Relaxed structures from a DFT study of an adlayer of TaCp on Al-terminated Al3Ta(110)

They can include metastable forms and reference structures, such as a clean host or a free molecule. Learned potentials proposed many of the starting structures, and made any amorphous part.

A slab (Al88C20H20Ta28), relaxed in rev-vdW-DF2 with the first 64 atoms held:
156
Lattice="13.8361 0 0 -3.2695 13.4442 0 0 0 27.5" pbc="T T F"
Al 2.39 0.84 6
Al 9.308 0.84 6
Al 0.252 2.521 6
Al 7.17 2.521 6
Al 5.032 4.201 6
Al 11.95 4.201 6
Al 2.893 5.882 6
Al 9.811 5.882 6
Al 0.755 7.562 6
Al 7.673 7.562 6
Al -1.383 9.243 6
Al 5.535 9.243 6
Al 3.397 10.923 6
Al 10.315 10.923 6
Al 1.259 12.604 6
Al 8.177 12.604 6
Al 0 0 7.36
Ta 6.918 0 7.36
Al 4.78 1.681 7.36
Ta 11.698 1.681 7.36
Ta 2.642 3.361 7.36
Al 9.56 3.361 7.36
Al 0.503 5.042 7.36
Ta 7.421 5.042 7.36
Ta -1.635 6.722 7.36
Al 5.283 6.722 7.36
Ta 3.145 8.403 7.36
Al 10.063 8.403 7.36
Al 1.007 10.083 7.36
Ta 7.925 10.083 7.36
Ta -1.131 11.764 7.36
Al 5.787 11.764 7.36
Al 2.39 0.84 8.72
Al 9.308 0.84 8.72
Al 0.252 2.521 8.72
Al 7.17 2.521 8.72
Al 5.032 4.201 8.72
Al 11.95 4.201 8.72
Al 2.893 5.882 8.72
Al 9.811 5.882 8.72
Al 0.755 7.562 8.72
Al 7.673 7.562 8.72
Al -1.383 9.243 8.72
Al 5.535 9.243 8.72
Al 3.397 10.923 8.72
Al 10.315 10.923 8.72
Al 1.259 12.604 8.72
Al 8.177 12.604 8.72
Ta 0 0 10.079
Al 6.918 0 10.079
Ta 4.78 1.681 10.079
Al 11.698 1.681 10.079
Al 2.642 3.361 10.079
Ta 9.56 3.361 10.079
Ta 0.503 5.042 10.079
Al 7.421 5.042 10.079
Al -1.635 6.722 10.079
Ta 5.283 6.722 10.079
Al 3.145 8.403 10.079
Ta 10.063 8.403 10.079
Ta 1.007 10.083 10.079
Al 7.925 10.083 10.079
Al -1.131 11.764 10.079
Ta 5.787 11.764 10.079
Al 2.379 0.835 11.438
Al 9.3 0.841 11.407
Al 0.244 2.524 11.439
Al 7.165 2.521 11.412
Al 5.033 4.198 11.442
Al 11.955 4.208 11.398
Al 2.899 5.888 11.435
Al 9.819 5.875 11.41
Al 5.536 9.233 11.425
Al 3.405 10.927 11.433
Al 1.251 12.621 11.442
Al 8.173 12.604 11.428
Al 0.755 7.546 11.451
Al 7.662 7.547 11.475
Al -1.38 9.247 11.49
Al 10.328 10.958 11.491
Ta 2.628 3.368 12.636
Al 0.998 10.081 12.717
Ta 7.931 10.073 12.727
Ta 6.927 0.012 12.789
Ta 11.702 1.69 12.803
Ta 7.397 5.026 12.792
Ta 12.195 6.701 12.783
Ta 3.149 8.389 12.795
Al 10.106 8.429 12.762
Ta -1.126 11.788 12.813
Al 4.761 1.675 13.032
Al 9.549 3.374 12.991
Al 0.523 5.077 13.036
Al 5.281 6.701 13.012
Al 5.776 11.755 13.031
Al -3.267 13.438 13.043
Al 9.307 0.857 14.037
Al 11.933 4.216 14.015
Al 9.751 5.949 14.048
Al 7.178 2.521 14.053
Al 5.483 9.197 14.104
Al 3.356 10.919 14.122
Al 1.261 12.564 14.139
Al 8.201 12.652 14.113
Al 2.377 0.841 14.156
Al 0.244 2.537 14.155
Al 5.042 4.205 14.179
Al 2.889 5.892 14.154
Al 0.723 7.661 14.185
Al 7.651 7.548 14.257
Al 10.312 10.891 14.312
Al -1.397 9.321 14.359
Ta 2.655 3.356 15.339
Ta 1.08 10.146 15.352
Ta 9.933 8.372 15.465
Ta 7.708 10.237 15.46
H 5.325 12.088 16.117
H -1.482 6.658 16.369
H 10.001 5.322 16.516
C 6.076 11.531 16.677
C 10.181 6.352 16.826
C 11.436 7.03 16.816
H 7.706 13.054 16.951
H 5.074 9.558 17.076
C 7.349 12.035 17.078
C 5.953 10.191 17.151
C 2.352 10.874 17.249
H 3.334 11.336 17.212
C 1.098 11.57 17.229
H 0.968 12.649 17.189
C 2.411 2.166 17.413
H 0.339 3.048 17.398
C 1.415 3.197 17.364
C 2.092 4.458 17.395
H 1.617 5.436 17.411
C 0.058 10.604 17.427
H 2.221 1.098 17.467
H 4.651 2.29 17.506
C 3.689 2.797 17.47
C 3.493 4.205 17.47
H 4.276 4.957 17.52
C 9.229 7.191 17.473
C 11.258 8.283 17.465
H 2.812 8.691 17.497
C 2.077 9.493 17.464
H -1.003 10.832 17.485
H 8.187 6.936 17.65
C 0.675 9.322 17.581
H -1.814 9.018 17.668
H 0.175 8.375 17.762
C 7.165 9.859 17.818
C 8.025 10.995 17.773
C 9.899 8.378 17.878
H 9.015 11.086 18.21
H 7.363 8.916 18.316
H 9.491 9.174 18.485

A slab (Al88C20H20Ta28), relaxed in rev-vdW-DF2 with the first 64 atoms held:
156
Lattice="13.8361 0 0 -3.2695 13.4442 0 0 0 27.5" pbc="T T F"
Al 2.39 0.84 6
Al 9.308 0.84 6
Al 0.252 2.521 6
Al 7.17 2.521 6
Al 5.032 4.201 6
Al 11.95 4.201 6
Al 2.893 5.882 6
Al 9.811 5.882 6
Al 0.755 7.562 6
Al 7.673 7.562 6
Al -1.383 9.243 6
Al 5.535 9.243 6
Al 3.397 10.923 6
Al 10.315 10.923 6
Al 1.259 12.604 6
Al 8.177 12.604 6
Al 0 0 7.36
Ta 6.918 0 7.36
Al 4.78 1.681 7.36
Ta 11.698 1.681 7.36
Ta 2.642 3.361 7.36
Al 9.56 3.361 7.36
Al 0.503 5.042 7.36
Ta 7.421 5.042 7.36
Ta -1.635 6.722 7.36
Al 5.283 6.722 7.36
Ta 3.145 8.403 7.36
Al 10.063 8.403 7.36
Al 1.007 10.083 7.36
Ta 7.925 10.083 7.36
Ta -1.131 11.764 7.36
Al 5.787 11.764 7.36
Al 2.39 0.84 8.72
Al 9.308 0.84 8.72
Al 0.252 2.521 8.72
Al 7.17 2.521 8.72
Al 5.032 4.201 8.72
Al 11.95 4.201 8.72
Al 2.893 5.882 8.72
Al 9.811 5.882 8.72
Al 0.755 7.562 8.72
Al 7.673 7.562 8.72
Al -1.383 9.243 8.72
Al 5.535 9.243 8.72
Al 3.397 10.923 8.72
Al 10.315 10.923 8.72
Al 1.259 12.604 8.72
Al 8.177 12.604 8.72
Ta 0 0 10.079
Al 6.918 0 10.079
Ta 4.78 1.681 10.079
Al 11.698 1.681 10.079
Al 2.642 3.361 10.079
Ta 9.56 3.361 10.079
Ta 0.503 5.042 10.079
Al 7.421 5.042 10.079
Al -1.635 6.722 10.079
Ta 5.283 6.722 10.079
Al 3.145 8.403 10.079
Ta 10.063 8.403 10.079
Ta 1.007 10.083 10.079
Al 7.925 10.083 10.079
Al -1.131 11.764 10.079
Ta 5.787 11.764 10.079
Al 2.379 0.834 11.437
Al 9.3 0.841 11.407
Al 0.245 2.525 11.44
Al 7.166 2.521 11.412
Al 5.033 4.199 11.441
Al 11.956 4.208 11.398
Al 2.899 5.888 11.436
Al 9.819 5.875 11.411
Al 5.536 9.234 11.426
Al 3.406 10.928 11.432
Al 1.251 12.62 11.441
Al 8.173 12.604 11.427
Al 0.755 7.546 11.452
Al 7.662 7.547 11.476
Al -1.379 9.248 11.491
Al 10.329 10.959 11.49
Ta 2.633 3.365 12.636
Al 0.997 10.084 12.717
Ta 7.932 10.074 12.727
Ta 6.927 0.013 12.789
Ta 11.699 1.692 12.801
Ta 7.395 5.027 12.793
Ta 12.196 6.702 12.783
Ta 3.149 8.392 12.793
Al 10.107 8.429 12.761
Ta -1.127 11.791 12.815
Al 4.765 1.673 13.016
Al 9.545 3.375 12.991
Al 5.281 6.704 13.013
Al 5.776 11.756 13.031
Al -3.267 13.442 13.043
Al 0.527 5.075 13.053
Al 9.305 0.859 14.036
Al 11.927 4.218 14.015
Al 9.749 5.95 14.049
Al 7.174 2.523 14.052
Al 5.483 9.2 14.107
Al 3.357 10.923 14.12
Al 1.259 12.569 14.139
Al 8.2 12.655 14.11
Al 2.378 0.86 14.151
Al 0.228 2.535 14.161
Al 5.027 4.202 14.173
Al 2.89 5.911 14.16
Al 0.721 7.666 14.185
Al 7.65 7.55 14.259
Al 10.312 10.894 14.31
Al -1.396 9.325 14.361
Ta 2.612 3.395 15.34
Ta 1.083 10.15 15.352
Ta 9.936 8.374 15.463
Ta 7.713 10.242 15.46
H 5.337 12.097 16.126
H -1.486 6.643 16.354
H 9.985 5.329 16.526
C 6.093 11.543 16.683
C 10.178 6.358 16.831
C 11.439 7.025 16.808
H 7.724 13.068 16.935
H 5.095 9.572 17.103
C 7.369 12.05 17.07
C 5.974 10.206 17.167
C 2.376 10.871 17.237
H 3.358 11.331 17.193
C 1.124 11.57 17.231
H 0.999 12.649 17.196
C 2.544 2.191 17.4
H 0.364 2.761 17.411
C 1.406 3.065 17.374
C 1.89 4.409 17.412
H 1.277 5.308 17.417
C 0.083 10.607 17.44
H 2.512 1.107 17.461
H 4.743 2.646 17.495
C 3.717 3.005 17.454
C 3.311 4.368 17.473
H 3.973 5.229 17.518
C 9.238 7.209 17.482
C 11.277 8.283 17.452
H 2.832 8.686 17.476
C 2.099 9.49 17.454
H -0.976 10.839 17.512
H -1.787 9.013 17.64
C 0.698 9.323 17.586
H 8.197 6.962 17.668
H 0.198 8.377 17.771
C 7.192 9.879 17.826
C 8.051 11.015 17.766
C 9.922 8.392 17.875
H 9.044 11.108 18.194
H 7.394 8.94 18.329
H 9.526 9.194 18.48

A slab (Al88C25H25Ta29), relaxed in rev-vdW-DF2 with the first 64 atoms held:
167
Lattice="13.8361 0 0 -3.2695 13.4442 0 0 0 27.5" pbc="T T F"
Al 2.39 0.84 6
Al 9.308 0.84 6
Al 0.252 2.521 6
Al 7.17 2.521 6
Al 5.032 4.201 6
Al 11.95 4.201 6
Al 2.893 5.882 6
Al 9.811 5.882 6
Al 0.755 7.562 6
Al 7.673 7.562 6
Al -1.383 9.243 6
Al 5.535 9.243 6
Al 3.397 10.923 6
Al 10.315 10.923 6
Al 1.259 12.604 6
Al 8.177 12.604 6
Al 0 0 7.36
Ta 6.918 0 7.36
Al 4.78 1.681 7.36
Ta 11.698 1.681 7.36
Ta 2.642 3.361 7.36
Al 9.56 3.361 7.36
Al 0.503 5.042 7.36
Ta 7.421 5.042 7.36
Ta -1.635 6.722 7.36
Al 5.283 6.722 7.36
Ta 3.145 8.403 7.36
Al 10.063 8.403 7.36
Al 1.007 10.083 7.36
Ta 7.925 10.083 7.36
Ta -1.131 11.764 7.36
Al 5.787 11.764 7.36
Al 2.39 0.84 8.72
Al 9.308 0.84 8.72
Al 0.252 2.521 8.72
Al 7.17 2.521 8.72
Al 5.032 4.201 8.72
Al 11.95 4.201 8.72
Al 2.893 5.882 8.72
Al 9.811 5.882 8.72
Al 0.755 7.562 8.72
Al 7.673 7.562 8.72
Al -1.383 9.243 8.72
Al 5.535 9.243 8.72
Al 3.397 10.923 8.72
Al 10.315 10.923 8.72
Al 1.259 12.604 8.72
Al 8.177 12.604 8.72
Ta 0 0 10.079
Al 6.918 0 10.079
Ta 4.78 1.681 10.079
Al 11.698 1.681 10.079
Al 2.642 3.361 10.079
Ta 9.56 3.361 10.079
Ta 0.503 5.042 10.079
Al 7.421 5.042 10.079
Al -1.635 6.722 10.079
Ta 5.283 6.722 10.079
Al 3.145 8.403 10.079
Ta 10.063 8.403 10.079
Ta 1.007 10.083 10.079
Al 7.925 10.083 10.079
Al -1.131 11.764 10.079
Ta 5.787 11.764 10.079
Al 9.316 0.84 11.433
Al 7.19 2.528 11.423
Al 11.951 4.194 11.432
Al 2.886 5.875 11.394
Al 9.808 5.862 11.422
Al 0.746 7.559 11.389
Al -1.381 9.259 11.426
Al 5.542 9.251 11.406
Al 3.401 10.932 11.38
Al 1.245 12.596 11.426
Al 2.37 0.836 11.478
Al 0.262 2.53 11.484
Al 5.037 4.216 11.47
Al 7.658 7.555 11.477
Al 10.313 10.945 11.478
Al 8.17 12.593 11.481
Al 4.782 1.682 12.732
Ta 11.725 1.662 12.692
Al 10.063 8.407 12.734
Ta 6.922 0.005 12.778
Ta 2.639 3.369 12.763
Ta 7.415 5.047 12.773
Ta 12.196 6.717 12.78
Ta 3.134 8.412 12.781
Ta 7.919 10.086 12.762
Ta -1.158 11.787 12.78
Al 0.48 5.027 13.009
Al 5.295 6.707 12.985
Al 0.96 10.109 13.011
Al 5.793 11.787 13.014
Al -3.258 13.438 12.999
Al 9.569 3.359 13.111
Al 2.904 5.941 14.033
Al 0.722 7.613 13.997
Al 3.327 10.946 13.977
Al 7.095 2.57 14.108
Al 9.742 5.957 14.1
Al 5.468 9.203 14.055
Al -1.464 9.297 14.105
Al 1.188 12.665 14.099
Al 9.193 0.839 14.163
Al 11.932 4.316 14.159
Al 2.394 0.859 14.313
Al 0.159 2.496 14.31
Al 5.073 4.204 14.255
Al 7.658 7.529 14.277
Al 10.291 10.915 14.305
Al 8.176 12.709 14.291
Ta 4.79 1.688 15.439
Ta 11.311 1.987 15.377
Ta 10.025 8.405 15.443
Ta 2.604 3.573 15.514
Ta 7.67 10.084 15.519
H 3.864 13.233 16.195
H 0.369 5.522 16.331
H -1.142 7.031 16.268
H 4.651 10.78 16.281
H 2.832 6.667 16.432
C 6.38 0.365 16.723
C 1.254 5.103 16.806
H 10.489 5.577 16.78
C 2.567 5.669 16.781
C 11.801 7.39 16.766
C 5.605 10.588 16.766
H 1.422 12.343 16.945
H 6.475 12.625 16.866
C 10.625 6.632 17.004
C 6.51 1.717 17.149
H 7.4 2.337 17.074
C 6.563 11.574 17.107
C 1.806 13.353 17.07
H 5.521 8.382 17.185
C 6.058 9.326 17.248
C 11.592 8.711 17.259
H -1.513 9.516 17.271
H -0.301 1.686 17.442
C 12.469 1.89 17.446
C 10.414 2.925 17.443
C 11.817 3.164 17.436
H 9.635 3.685 17.44
C 11.469 0.881 17.48
C 10.191 1.52 17.484
H 12.293 4.14 17.465
C 3.432 4.792 17.498
H 8.404 13.266 17.536
H 9.223 1.038 17.587
C 1.308 3.906 17.571
C 9.681 7.478 17.645
C 4.395 0.983 17.715
H 4.492 4.963 17.663
C 5.284 2.097 17.765
C 10.277 8.766 17.809
C 7.618 10.93 17.814
H 0.469 3.298 17.867
C 7.299 9.545 17.901
C 2.651 3.714 17.989
H 8.693 7.16 17.96
H 3.39 0.929 18.119
H 5.105 3.049 18.246
H 9.855 9.623 18.318
H 8.492 11.404 18.253
H 7.848 8.806 18.465
H 2.991 2.913 18.635

A slab (Al88C25H25Ta29), relaxed in rev-vdW-DF2 with the first 64 atoms held:
167
Lattice="13.8361 0 0 -3.2695 13.4442 0 0 0 27.5" pbc="T T F"
Al 2.39 0.84 6
Al 9.308 0.84 6
Al 0.252 2.521 6
Al 7.17 2.521 6
Al 5.032 4.201 6
Al 11.95 4.201 6
Al 2.893 5.882 6
Al 9.811 5.882 6
Al 0.755 7.562 6
Al 7.673 7.562 6
Al -1.383 9.243 6
Al 5.535 9.243 6
Al 3.397 10.923 6
Al 10.315 10.923 6
Al 1.259 12.604 6
Al 8.177 12.604 6
Al 0 0 7.36
Ta 6.918 0 7.36
Al 4.78 1.681 7.36
Ta 11.698 1.681 7.36
Ta 2.642 3.361 7.36
Al 9.56 3.361 7.36
Al 0.503 5.042 7.36
Ta 7.421 5.042 7.36
Ta -1.635 6.722 7.36
Al 5.283 6.722 7.36
Ta 3.145 8.403 7.36
Al 10.063 8.403 7.36
Al 1.007 10.083 7.36
Ta 7.925 10.083 7.36
Ta -1.131 11.764 7.36
Al 5.787 11.764 7.36
Al 2.39 0.84 8.72
Al 9.308 0.84 8.72
Al 0.252 2.521 8.72
Al 7.17 2.521 8.72
Al 5.032 4.201 8.72
Al 11.95 4.201 8.72
Al 2.893 5.882 8.72
Al 9.811 5.882 8.72
Al 0.755 7.562 8.72
Al 7.673 7.562 8.72
Al -1.383 9.243 8.72
Al 5.535 9.243 8.72
Al 3.397 10.923 8.72
Al 10.315 10.923 8.72
Al 1.259 12.604 8.72
Al 8.177 12.604 8.72
Ta 0 0 10.079
Al 6.918 0 10.079
Ta 4.78 1.681 10.079
Al 11.698 1.681 10.079
Al 2.642 3.361 10.079
Ta 9.56 3.361 10.079
Ta 0.503 5.042 10.079
Al 7.421 5.042 10.079
Al -1.635 6.722 10.079
Ta 5.283 6.722 10.079
Al 3.145 8.403 10.079
Ta 10.063 8.403 10.079
Ta 1.007 10.083 10.079
Al 7.925 10.083 10.079
Al -1.131 11.764 10.079
Ta 5.787 11.764 10.079
Al 9.302 0.833 11.387
Al 0.254 2.526 11.423
Al 7.174 2.521 11.406
Al 11.955 4.208 11.388
Al 2.895 5.879 11.423
Al 9.813 5.877 11.403
Al 0.75 7.548 11.431
Al 5.535 9.24 11.418
Al 3.409 10.931 11.435
Al 8.171 12.6 11.428
Al 2.361 0.819 11.496
Al 5.036 4.21 11.468
Al 7.664 7.555 11.461
Al -1.386 9.249 11.492
Al 10.327 10.956 11.495
Al 1.251 12.606 11.492
Ta 2.644 3.361 12.731
Al 0.996 10.093 12.722
Ta 7.92 10.079 12.724
Ta 6.945 0.017 12.777
Al 4.762 1.637 12.771
Ta 11.699 1.681 12.793
Ta 7.402 5.059 12.76
Ta 12.187 6.689 12.781
Ta 3.142 8.4 12.771
Al 10.101 8.433 12.77
Ta -1.136 11.764 12.831
Al 9.528 3.38 12.999
Al 0.514 5.071 13.036
Al 5.283 6.714 12.983
Al 5.757 11.742 13.041
Al -3.25 13.423 13.067
Al 9.303 0.86 13.988
Al 7.086 2.574 14.036
Al 11.918 4.203 13.989
Al 9.735 5.953 14.033
Al 0.215 2.491 14.097
Al 2.909 5.97 14.11
Al 0.703 7.636 14.125
Al 5.445 9.203 14.097
Al 3.309 10.946 14.14
Al 8.191 12.648 14.115
Al 7.627 7.558 14.224
Al 2.435 0.869 14.325
Al 5.035 4.25 14.254
Al -1.43 9.294 14.341
Al 10.289 10.876 14.33
Al 1.2 12.624 14.338
Ta 1.043 10.04 15.353
Ta 4.787 1.864 15.491
Ta 2.44 3.576 15.466
Ta 9.872 8.347 15.487
Ta 7.655 10.229 15.456
H -0.292 4.9 16.117
H 5.314 12.152 16.081
H 7.816 1.289 16.369
H 9.849 5.227 16.373
H 12.201 6.569 16.475
C 0.58 4.564 16.674
C 10 6.246 16.737
C 6.022 11.552 16.653
C 6.838 1.471 16.803
H 1.828 6.419 16.767
C 11.253 6.915 16.875
H 4.917 9.617 16.945
H 2.744 12.857 16.935
C 1.71 5.363 16.993
H 7.708 12.989 17.032
C 5.891 0.468 17.135
H 6.823 3.692 17.113
C 5.822 10.204 17.075
C 7.3 11.985 17.118
H 0.059 2.444 17.209
C 6.319 2.732 17.208
C 0.777 3.259 17.219
C -0.208 10.206 17.332
H -1.272 10.411 17.275
H 7.946 6.791 17.44
C 9 7.047 17.362
H -0.058 7.956 17.437
C 0.428 8.926 17.408
C 0.81 11.207 17.361
H 0.625 12.271 17.377
H 2.591 8.367 17.517
C 1.828 9.142 17.475
C 2.08 10.54 17.45
C 11.027 8.117 17.597
H 3.056 10.999 17.574
C 2.623 4.552 17.716
C 4.788 1.105 17.772
C 5.058 2.503 17.819
C 6.991 9.795 17.774
C 7.901 10.893 17.803
C 2.05 3.253 17.859
C 9.639 8.196 17.9
H -2.058 8.808 17.95
H 3.576 4.901 18.103
H 3.913 0.619 18.195
H 7.126 8.825 18.239
H 4.479 3.244 18.345
H 8.876 10.922 18.28
H 2.47 2.414 18.402
H 9.19 8.947 18.533

A slab (Al88C25H25Ta29), relaxed in rev-vdW-DF2 with the first 64 atoms held:
167
Lattice="13.8361 0 0 -3.2695 13.4442 0 0 0 27.5" pbc="T T F"
Al 2.39 0.84 6
Al 9.308 0.84 6
Al 0.252 2.521 6
Al 7.17 2.521 6
Al 5.032 4.201 6
Al 11.95 4.201 6
Al 2.893 5.882 6
Al 9.811 5.882 6
Al 0.755 7.562 6
Al 7.673 7.562 6
Al -1.383 9.243 6
Al 5.535 9.243 6
Al 3.397 10.923 6
Al 10.315 10.923 6
Al 1.259 12.604 6
Al 8.177 12.604 6
Al 0 0 7.36
Ta 6.918 0 7.36
Al 4.78 1.681 7.36
Ta 11.698 1.681 7.36
Ta 2.642 3.361 7.36
Al 9.56 3.361 7.36
Al 0.503 5.042 7.36
Ta 7.421 5.042 7.36
Ta -1.635 6.722 7.36
Al 5.283 6.722 7.36
Ta 3.145 8.403 7.36
Al 10.063 8.403 7.36
Al 1.007 10.083 7.36
Ta 7.925 10.083 7.36
Ta -1.131 11.764 7.36
Al 5.787 11.764 7.36
Al 2.39 0.84 8.72
Al 9.308 0.84 8.72
Al 0.252 2.521 8.72
Al 7.17 2.521 8.72
Al 5.032 4.201 8.72
Al 11.95 4.201 8.72
Al 2.893 5.882 8.72
Al 9.811 5.882 8.72
Al 0.755 7.562 8.72
Al 7.673 7.562 8.72
Al -1.383 9.243 8.72
Al 5.535 9.243 8.72
Al 3.397 10.923 8.72
Al 10.315 10.923 8.72
Al 1.259 12.604 8.72
Al 8.177 12.604 8.72
Ta 0 0 10.079
Al 6.918 0 10.079
Ta 4.78 1.681 10.079
Al 11.698 1.681 10.079
Al 2.642 3.361 10.079
Ta 9.56 3.361 10.079
Ta 0.503 5.042 10.079
Al 7.421 5.042 10.079
Al -1.635 6.722 10.079
Ta 5.283 6.722 10.079
Al 3.145 8.403 10.079
Ta 10.063 8.403 10.079
Ta 1.007 10.083 10.079
Al 7.925 10.083 10.079
Al -1.131 11.764 10.079
Ta 5.787 11.764 10.079
Al 9.315 0.839 11.435
Al 7.19 2.526 11.426
Al 11.952 4.194 11.436
Al 2.886 5.875 11.391
Al 9.811 5.861 11.424
Al 0.746 7.558 11.39
Al -1.38 9.257 11.425
Al 5.54 9.251 11.392
Al 3.399 10.933 11.389
Al 1.245 12.598 11.423
Al 2.372 0.836 11.479
Al 0.263 2.53 11.483
Al 5.037 4.216 11.468
Al 7.66 7.553 11.468
Al 10.314 10.942 11.48
Al 8.17 12.59 11.482
Al 4.787 1.687 12.735
Ta 11.726 1.657 12.681
Al 10.06 8.395 12.734
Ta 6.922 0.004 12.781
Ta 2.64 3.371 12.765
Ta 7.417 5.043 12.769
Ta 12.197 6.715 12.782
Ta 3.135 8.41 12.778
Ta 7.915 10.082 12.767
Ta -1.16 11.785 12.782
Al 0.476 5.027 13.012
Al 5.3 6.709 12.99
Al 0.967 10.113 13.011
Al 5.793 11.792 13.009
Al -3.26 13.436 13.012
Al 9.571 3.349 13.102
Al 2.908 5.944 14.024
Al 0.724 7.614 13.998
Al 5.479 9.215 14.026
Al 3.339 10.941 13.997
Al 7.102 2.565 14.12
Al 9.75 5.933 14.111
Al -1.46 9.291 14.098
Al 1.19 12.668 14.091
Al 9.206 0.836 14.17
Al 11.928 4.297 14.171
Al 2.397 0.863 14.309
Al 0.173 2.511 14.309
Al 5.08 4.201 14.251
Al 7.682 7.512 14.251
Al 10.297 10.907 14.316
Al 8.167 12.678 14.305
Ta 4.78 1.692 15.445
Ta 11.372 1.931 15.367
Ta 10.051 8.385 15.444
Ta 2.616 3.595 15.515
Ta 7.7 10.047 15.519
H -1.377 6.595 16.181
H 3.806 13.205 16.179
H 0.516 5.725 16.316
H 5.21 11.682 16.334
H 3.061 6.663 16.433
H 4.765 9.006 16.407
C 6.326 0.324 16.724
C 11.723 7.176 16.724
C 1.36 5.23 16.791
C 2.713 5.69 16.78
C 5.655 9.523 16.765
C 5.851 10.939 16.803
H -1.115 9.178 16.947
H 1.348 12.314 16.887
C 1.741 13.318 17.038
H 7.372 2.264 17.145
H 10.082 5.688 17.082
C -1.996 8.553 17.073
C 6.469 1.661 17.19
C 10.451 6.708 17.155
H 8.811 13.17 17.348
C 11.732 0.752 17.386
H -0.157 1.811 17.361
C 12.597 1.881 17.39
H 9.48 0.62 17.524
C 10.382 1.223 17.463
C 10.429 2.645 17.502
C 11.79 3.061 17.468
H 12.137 4.089 17.537
C 3.496 4.748 17.51
C 6.723 8.918 17.49
H 9.566 3.307 17.55
C 1.307 4.035 17.556
C 7.008 11.201 17.583
C 4.335 0.939 17.702
H 4.562 4.842 17.691
H 6.835 7.849 17.651
C 10.632 8.939 17.723
C 5.238 2.038 17.797
H 0.411 3.506 17.841
C 9.778 7.799 17.774
H 7.359 12.172 17.896
C 2.625 3.734 17.991
C 7.548 9.955 17.998
H 3.323 0.891 18.091
H 10.432 9.925 18.131
H 5.061 2.974 18.309
H 8.813 7.734 18.259
H 2.895 2.904 18.634
H 8.405 9.834 18.651
